Relaxed surfaces of Te (P3121)

Miller indices refer to the conventional cell with roughly a = 4.5 Å, c = 5.9 Å. A slab's termination, or an adsorbate's site, needn't be the most stable one. Unless it was free, the lattice is the bulk crystal's, which may come from another functional.

A (10-10) slab (Te12), relaxed in r2SCAN+rVV10:
12
Lattice="4.466 0 0 0 5.9484 0 0 0 27.9118" pbc="T T F"
Te 1.711 0.054 7.157
Te 3.419 3.995 8.106
Te 1.64 2.015 9.155
Te 3.85 0.002 10.989
Te 1.157 3.965 12.001
Te 3.853 1.976 13.026
Te 1.62 0.007 14.886
Te 3.39 3.966 15.91
Te 1.617 1.981 16.922
Te 3.873 5.916 18.757
Te 1.186 3.936 19.806
Te 3.944 1.929 20.755

A (11-20) slab (Te21), relaxed in r2SCAN+rVV10 with the first 9 atoms held:
21
Lattice="5.9484 0 0 0 7.7353 0 0 0 29.4323" pbc="T T F"
Te 0 1.024 11.596
Te 3.966 6.711 11.596
Te 1.983 0 13.37
Te 3.966 2.843 13.829
Te 0 4.892 13.829
Te 1.983 3.868 15.603
Te 0 1.024 16.062
Te 3.966 6.711 16.062
Te 1.983 0 17.836
Te 0.011 0.931 7.21
Te 3.954 6.805 7.21
Te 1.983 0 9.023
Te 3.948 2.882 9.326
Te 0.018 4.853 9.326
Te 1.983 3.868 11.108
Te 3.956 2.84 18.262
Te 0.009 4.896 18.262
Te 1.983 3.868 19.976
Te 5.946 1.019 20.536
Te 3.969 6.717 20.536
Te 1.983 0 22.187

A (02-21) slab (Te48), relaxed in r2SCAN+rVV10 with the first 18 atoms held:
48
Lattice="8.9319 0 0 -2.233 12.5097 0 0 0 28.9726" pbc="T T F"
Te 1.641 3.398 12.395
Te 6.107 3.398 12.395
Te 1.183 11.82 12.647
Te 5.649 11.82 12.647
Te -0.591 7.732 12.899
Te 3.874 7.732 12.899
Te -0.591 10.251 14.235
Te 3.874 10.251 14.235
Te 1.183 6.163 14.486
Te 5.649 6.163 14.486
Te 3.874 2.075 14.738
Te 8.34 2.075 14.738
Te -0.591 4.594 16.074
Te 3.874 4.594 16.074
Te 1.183 0.506 16.325
Te 5.649 0.506 16.325
Te 1.641 8.928 16.577
Te 6.107 8.928 16.577
Te 1.855 3.12 7.281
Te 1.847 12.208 7.359
Te 6.193 12.124 7.457
Te -0.338 2.111 8.649
Te 4.108 2.249 8.574
Te -0.97 10.564 8.958
Te 3.448 10.591 8.955
Te 1.742 6.538 9.228
Te 6.203 6.566 9.256
Te 1.66 9.022 10.542
Te 6.149 9.046 10.552
Te 3.461 4.966 10.812
Te 7.924 4.974 10.807
Te 1.615 0.865 11.107
Te 6.08 0.902 11.068
Te 1.616 11.424 17.902
Te 6.08 11.461 17.864
Te -1.001 7.359 18.157
Te 3.453 7.351 18.17
Te 1.661 3.276 18.415
Te 6.144 3.305 18.434
Te 1.734 5.758 19.719
Te 6.214 5.788 19.741
Te 3.454 1.724 20.014
Te 7.952 1.771 20.017
Te 4.127 10.218 20.321
Te -0.353 10.067 20.395
Te 6.191 0.205 21.516
Te 1.855 0.106 21.61
Te 6.321 9.208 21.688

A (20-21) slab (Te24), relaxed in r2SCAN+rVV10:
24
Lattice="4.466 0 0 2.233 12.5097 0 0 0 27.856" pbc="T T F"
Te 4.163 11.692 7.321
Te 5.941 9.411 7.721
Te 4.057 7.387 7.945
Te 1.76 4.822 9.052
Te 3.54 2.603 9.412
Te 1.789 0.385 9.786
Te 6.139 10.384 10.768
Te 3.487 8.241 11.232
Te 1.666 6.011 11.584
Te 3.86 3.584 12.663
Te 1.167 1.384 13.146
Te 6.057 11.725 13.518
Te 3.767 9.232 14.292
Te 5.594 7.042 14.808
Te 3.817 4.857 15.229
Te 1.499 2.509 16.313
Te 3.374 0.145 16.632
Te 3.789 10.477 16.971
Te 1.538 8.074 18.073
Te 3.334 5.889 18.528
Te 1.567 3.719 18.843
Te 3.697 0.885 19.554
Te 3.25 11.384 20.241
Te 6.005 9.196 20.64
